Relaxed structures: Pnma CaZrO3(001) on F-43m InSb(110)

2 cells of CaZrO3(001) on 3 of InSb(110), with [010] along [1-1-2]; the film is strained by −0.1% and −1.9% in the plane and +1.0% along its normal. The learned potential PET-MAD placed the film on the substrate, for up to three pairs of terminations. DFT then relaxed up to 6 Å on each side of the interface, with the rest of the substrate held and the rest of the film rigid, and the same atoms of each slab alone.

The interface (28 Ca, 30 In, 84 O, 30 Sb and 28 Zr atoms), relaxed in r2SCAN+rVV10:
200
Lattice="4.6157 6.5275 0 -9.2313 6.5275 0 0 0 56" pbc="T T F"
Sb -4.616 5.098 7.164
Sb 0 5.098 7.164
Sb -4.616 11.625 7.164
In -2.311 3.734 7.982
In 2.305 3.734 7.982
In -2.311 10.262 7.982
In -4.609 6.472 9.665
In 0.006 6.472 9.665
In -4.609 13 9.665
Sb -6.917 8.11 9.76
Sb -2.302 8.11 9.76
Sb 2.314 8.11 9.76
In -2.308 3.264 12.034
In 2.308 3.264 12.034
Sb -4.616 4.896 12.034
Sb 0 4.896 12.034
In -2.308 9.791 12.034
Sb -4.616 11.423 12.034
In 0 0 14.342
Sb -2.308 1.632 14.342
In -4.616 6.527 14.342
In 0 6.527 14.342
Sb -6.924 8.159 14.342
Sb -2.308 8.159 14.342
In -2.308 3.264 16.649
In 2.308 3.264 16.649
Sb -4.616 4.896 16.649
Sb 0 4.896 16.649
In -2.308 9.791 16.649
Sb -4.616 11.423 16.649
In 0 0 18.957
Sb -2.308 1.632 18.957
In -4.616 6.527 18.957
In 0 6.527 18.957
Sb -6.924 8.159 18.957
Sb -2.308 8.159 18.957
In -2.308 3.264 21.265
In 2.308 3.264 21.265
Sb -4.616 4.896 21.265
Sb 0 4.896 21.265
In -2.308 9.791 21.265
Sb -4.616 11.423 21.265
In 0 0 23.573
Sb -2.308 1.632 23.573
In -4.616 6.527 23.573
In 0 6.527 23.573
Sb -6.924 8.159 23.573
Sb -2.308 8.159 23.573
In -2.401 9.986 25.665
In -2.233 3.333 25.789
Sb -4.57 4.828 25.781
Sb -4.782 11.445 25.89
Sb 0.085 4.927 26.017
In -6.916 9.58 26.05
In -0.205 0.239 28.042
In -4.197 6.52 27.962
In -0.182 7.059 27.961
Sb -2.451 8.635 28.024
Sb -2.391 2.016 28.255
Sb -6.763 7.756 28.251
O -3.398 6.034 30.036
O 3.821 6.28 30.103
O -0.323 6.695 30.286
O -0.821 9.819 30.431
O 1.095 3.179 30.578
O -5.016 9.981 30.73
Ca 1.596 5.401 30.811
Ca -3.057 8.582 31.046
Ca -0.77 1.973 31.108
Zr -1.817 5.405 31.144
Zr 0.484 8.656 31.148
Ca -5.374 5.444 31.163
Zr -6.559 8.711 31.16
Zr -4.18 11.765 31.301
O -7.393 6.765 31.518
O -2.604 3.528 31.574
O 1.87 7.238 32.182
O -4.84 7.71 32.238
O -2.8 10.505 32.275
O -0.16 4.838 32.388
O -2.35 6.461 32.698
O -0.369 8.775 32.975
O -5.093 12.044 32.992
O -6.941 9.357 33.073
O -0.374 1.876 33.36
O -4.876 5.061 33.361
Zr 0.597 3.658 33.921
Ca -0.357 6.701 33.927
Zr -4.049 6.887 33.94
Ca -3.046 3.702 34.001
Zr 2.876 6.903 33.962
Ca -7.683 7.098 34.021
Ca -4.953 9.95 33.967
Zr -1.678 10.141 33.963
O -3.032 8.643 34.52
O 1.571 5.407 34.571
O -1.052 4.227 35.09
O -5.64 7.494 35.088
O 1.804 8.24 35.096
O -2.785 11.511 35.083
O 1.261 2.608 35.661
O -3.355 5.871 35.661
O 4.092 6.618 35.663
O -0.523 9.882 35.663
O -0.745 7.037 36.175
O -5.361 10.301 36.175
Ca -0.764 2.151 36.711
Ca -5.38 5.415 36.711
Ca 1.976 5.118 36.842
Zr -1.703 5.266 36.777
Ca -2.64 8.382 36.842
Zr -6.318 8.529 36.777
Zr 0.605 8.53 36.777
Zr -4.01 11.793 36.777
O -2.662 3.495 37.378
O -7.278 6.759 37.378
O -0.049 4.654 37.889
O 1.733 7.176 37.89
O -4.665 7.918 37.889
O -2.883 10.44 37.89
O -2.358 6.287 38.477
O -0.575 8.808 38.477
O -6.973 9.551 38.477
O -5.191 12.072 38.477
O -0.354 1.862 38.989
O -4.97 5.126 38.989
Ca -0.334 6.749 39.526
Ca -4.95 10.013 39.526
Zr 0.605 3.634 39.59
Zr -4.011 6.897 39.59
Zr 2.913 6.898 39.591
Zr -1.703 10.162 39.591
Ca -3.072 3.783 39.655
Ca -7.688 7.047 39.655
O 1.564 5.404 40.192
O -3.051 8.668 40.192
O -1.047 4.243 40.705
O -5.662 7.507 40.705
O 1.785 8.251 40.705
O -2.83 11.515 40.705
O 1.261 2.608 41.288
O -3.355 5.871 41.288
O 4.092 6.618 41.29
O -0.523 9.882 41.29
O -0.745 7.037 41.801
O -5.361 10.301 41.801
Ca -0.764 2.151 42.338
Ca -5.38 5.415 42.338
Zr -1.703 5.266 42.404
Zr -6.318 8.529 42.404
Zr 0.605 8.53 42.404
Zr -4.01 11.793 42.404
Ca 1.976 5.118 42.469
Ca -2.64 8.382 42.469
O -2.662 3.495 43.005
O -7.278 6.759 43.005
O -0.049 4.654 43.516
O 1.733 7.176 43.517
O -4.665 7.918 43.516
O -2.883 10.44 43.517
O -2.36 6.323 44.077
O -0.612 8.797 44.079
O -6.976 9.587 44.077
O -5.227 12.061 44.079
O -0.364 1.871 44.627
O -4.98 5.134 44.627
Ca -0.312 6.729 45.108
Ca -4.928 9.993 45.108
Zr 0.635 3.613 45.243
Ca -3.091 3.799 45.244
Zr -3.98 6.877 45.243
Zr 2.943 6.877 45.244
Ca -7.707 7.063 45.244
Zr -1.673 10.14 45.244
O 1.537 5.422 45.853
O -3.078 8.685 45.853
O -1.081 4.4 46.2
O -5.697 7.663 46.2
O 1.627 8.232 46.201
O -2.988 11.496 46.201
O 1.349 2.644 46.884
O -3.267 5.908 46.884
O 4.091 6.526 46.887
O -0.525 9.79 46.887
Zr -1.544 5.066 48.004
O -0.769 7.054 48.023
Zr -6.159 8.33 48.004
Zr 0.847 8.448 48.005
O -5.385 10.317 48.023
Zr -3.769 11.712 48.005
Ca 1.918 5.156 48.101
Ca -2.697 8.42 48.101
Ca -0.342 1.857 48.32
Ca -4.958 5.121 48.32
O -3.046 3.768 48.663
O -7.661 7.031 48.663
O -0.037 4.169 48.843
O 2.195 7.326 48.846
O -4.652 7.432 48.843
O -2.421 10.59 48.846

The strained slab of Pnma CaZrO3(001) alone (28 Ca, 84 O and 28 Zr atoms), relaxed in r2SCAN+rVV10:
140
Lattice="4.6157 6.5275 0 -9.2313 6.5275 0 0 0 32" pbc="T T F"
O 1.25 3.102 6.742
O -3.367 6.366 6.743
O 3.628 6.468 6.745
O -0.989 9.73 6.744
O -0.357 6.761 6.923
O -4.973 10.026 6.924
Ca 1.551 5.411 7.275
Ca -3.065 8.676 7.275
Ca -0.71 2.119 7.493
O -2.642 3.481 7.548
Ca -5.326 5.38 7.492
O -7.257 6.744 7.548
Zr -1.863 5.466 7.578
Zr 0.362 8.612 7.578
Zr -6.478 8.729 7.578
Zr -4.253 11.877 7.579
O -0.152 4.622 8.708
O 1.722 7.278 8.71
O -4.767 7.889 8.71
O -2.892 10.543 8.71
O -2.327 6.147 9.378
O -0.435 8.825 9.378
O -6.944 9.411 9.378
O -5.05 12.088 9.379
O -0.328 1.844 9.736
O -4.943 5.108 9.735
Ca -0.312 6.732 10.338
Zr -4.039 6.919 10.35
Zr 2.883 6.917 10.349
Ca -4.928 9.993 10.337
Zr -1.733 10.181 10.349
Zr 0.576 3.655 10.35
Ca -3.1 3.806 10.495
Ca -7.716 7.071 10.496
O 1.578 5.393 10.96
O -3.037 8.656 10.96
O -1.049 4.211 11.507
O -5.664 7.475 11.507
O 1.816 8.264 11.507
O -2.799 11.528 11.508
O 1.258 2.609 12.072
O -3.358 5.873 12.072
O 4.09 6.62 12.074
O -0.526 9.884 12.074
O -0.748 7.039 12.586
O -5.363 10.303 12.586
Ca -0.767 2.153 13.122
Ca -5.382 5.417 13.122
Zr -1.705 5.268 13.188
Zr -6.321 8.531 13.188
Zr 0.603 8.532 13.188
Zr -4.013 11.795 13.188
Ca 1.973 5.12 13.253
Ca -2.642 8.383 13.253
O -2.665 3.497 13.789
O -7.28 6.761 13.789
O -0.052 4.656 14.3
O 1.73 7.178 14.301
O -4.667 7.92 14.3
O -2.885 10.441 14.301
O -2.36 6.289 14.888
O -0.578 8.81 14.889
O -6.976 9.553 14.888
O -5.193 12.074 14.889
O -0.357 1.864 15.4
O -4.972 5.128 15.4
Ca -0.337 6.751 15.937
Ca -4.952 10.015 15.937
Zr 0.603 3.635 16.002
Zr -4.013 6.899 16.002
Zr 2.91 6.9 16.002
Zr -1.706 10.164 16.002
Ca -3.075 3.785 16.066
Ca -7.691 7.049 16.066
O 1.562 5.406 16.603
O -3.054 8.669 16.603
O -1.049 4.245 17.116
O -5.665 7.509 17.116
O 1.783 8.253 17.116
O -2.833 11.517 17.116
O 1.258 2.609 17.699
O -3.358 5.873 17.699
O 4.09 6.62 17.701
O -0.526 9.884 17.701
O -0.748 7.039 18.213
O -5.363 10.303 18.213
Ca -0.767 2.153 18.749
Ca -5.382 5.417 18.749
Zr -1.705 5.268 18.815
Zr -6.321 8.531 18.815
Zr 0.603 8.532 18.816
Zr -4.013 11.795 18.816
Ca 1.973 5.12 18.88
Ca -2.642 8.383 18.88
O -2.665 3.497 19.416
O -7.28 6.761 19.416
O -0.052 4.656 19.927
O 1.73 7.178 19.928
O -4.667 7.92 19.927
O -2.885 10.441 19.928
O -2.363 6.325 20.489
O -0.614 8.799 20.49
O -6.979 9.589 20.489
O -5.23 12.063 20.49
O -0.367 1.873 21.038
O -4.982 5.136 21.038
Ca -0.315 6.731 21.519
Ca -4.931 9.995 21.519
Zr 0.633 3.615 21.654
Ca -3.093 3.801 21.655
Zr -3.983 6.878 21.654
Zr 2.94 6.879 21.656
Ca -7.709 7.065 21.655
Zr -1.675 10.142 21.656
O 1.535 5.424 22.265
O -3.081 8.687 22.265
O -1.084 4.402 22.611
O -5.699 7.665 22.611
O 1.625 8.234 22.612
O -2.991 11.498 22.612
O 1.346 2.646 23.295
O -3.27 5.91 23.295
O 4.088 6.528 23.298
O -0.528 9.792 23.298
Zr -1.546 5.068 24.415
O -0.772 7.056 24.434
Zr -6.162 8.332 24.415
Zr 0.844 8.45 24.416
O -5.387 10.319 24.434
Zr -3.772 11.713 24.416
Ca 1.916 5.158 24.512
Ca -2.7 8.422 24.512
Ca -0.345 1.859 24.732
Ca -4.96 5.123 24.732
O -3.048 3.77 25.074
O -7.664 7.033 25.074
O -0.039 4.17 25.254
O 2.192 7.328 25.257
O -4.655 7.434 25.254
O -2.424 10.592 25.257
